Relaxed surfaces of Li2CuAs (P63/mmc)

Miller indices refer to the conventional cell with roughly a = 4.2 Å, c = 7.8 Å. A slab's termination, or an adsorbate's site, needn't be the most stable one. Unless it was free, the lattice is the bulk crystal's, which may come from another functional.

A (0001) slab (2 As, 2 Cu and 4 Li atoms), relaxed in RPBE:
8
Lattice="4.2378 0 0 -2.1189 3.67 0 0 0 20.8322" pbc="T T F"
Li 2.119 1.223 7.193
As 0 2.447 8.34
Cu 0 0 8.441
Li 2.119 1.223 9.772
Li 0 2.447 11.061
Cu 0 0 12.391
As 2.119 1.223 12.492
Li 0 2.447 13.639

A (0001) slab with H added as an adsorbate (6 As, 6 Cu, 1 H and 12 Li atoms), relaxed in RPBE with the first 12 atoms held:
25
Lattice="0 7.3401 0 -6.3567 3.67 0 0 0 20.8322" pbc="T T F"
Li -2.119 1.223 5.943
Li -4.238 4.893 5.943
Li 0 4.893 5.943
As -4.238 2.447 7.09
As 0 2.447 7.09
As -2.119 6.117 7.09
Cu 0 0 7.191
Cu -2.119 3.67 7.191
Cu -4.238 7.34 7.191
Li -2.119 1.223 8.522
Li -4.238 4.893 8.522
Li 0 4.893 8.522
Li -4.183 2.477 9.925
Li -0.055 2.479 9.916
Li -2.117 6.052 9.919
As -4.277 4.918 11.183
Cu -4.236 7.342 11.207
As -2.115 8.516 11.187
As -6.317 8.584 11.195
Cu -6.354 11.008 11.204
Cu -2.112 3.671 11.708
Li -4.106 2.524 12.638
Li -0.101 2.498 12.613
Li -2.126 5.989 12.621
H -2.168 3.656 13.364

A (0001) slab (6 As, 6 Cu and 12 Li atoms), relaxed in RPBE with the first 12 atoms held:
24
Lattice="0 7.3401 0 -6.3567 3.67 0 0 0 20.8322" pbc="T T F"
Li -2.119 1.223 5.943
Li -4.238 4.893 5.943
Li 0 4.893 5.943
As -4.238 2.447 7.09
As 0 2.447 7.09
As -2.119 6.117 7.09
Cu 0 0 7.191
Cu -2.119 3.67 7.191
Cu -4.238 7.34 7.191
Li -2.119 1.223 8.522
Li -4.238 4.893 8.522
Li 0 4.893 8.522
Li -6.356 6.117 9.805
Li -2.12 6.117 9.805
Li -4.238 9.786 9.805
Cu 0 0 11.141
Cu -2.119 3.67 11.141
Cu -4.238 7.34 11.145
As -2.118 1.224 11.245
As -4.238 4.892 11.245
As -0.001 4.894 11.245
Li -6.354 6.118 12.39
Li -2.122 6.118 12.39
Li -4.238 9.784 12.39

A (0001) slab with CO added as an adsorbate (6 As, 1 C, 6 Cu, 12 Li and 1 O atoms), relaxed in RPBE with the first 12 atoms held:
26
Lattice="0 7.3401 0 -6.3567 3.67 0 0 0 20.8322" pbc="T T F"
Li -2.119 1.223 5.943
Li -4.238 4.893 5.943
Li 0 4.893 5.943
As -4.238 2.447 7.09
As 0 2.447 7.09
As -2.119 6.117 7.09
Cu 0 0 7.191
Cu -2.119 3.67 7.191
Cu -4.238 7.34 7.191
Li -2.119 1.223 8.522
Li -4.238 4.893 8.522
Li 0 4.893 8.522
Li -4.235 2.446 9.809
Li -2.122 6.119 9.809
Li -6.356 6.116 9.856
Cu -6.356 3.672 11.136
Cu -2.116 3.67 11.133
Cu -4.24 7.34 11.135
As -4.234 4.892 11.228
As 0 4.898 11.236
As -2.121 8.562 11.227
Li -4.234 2.449 12.402
Li -2.121 6.117 12.402
Li -0.001 2.443 12.541
C -6.185 6.568 14.653
O -6.047 6.931 15.735
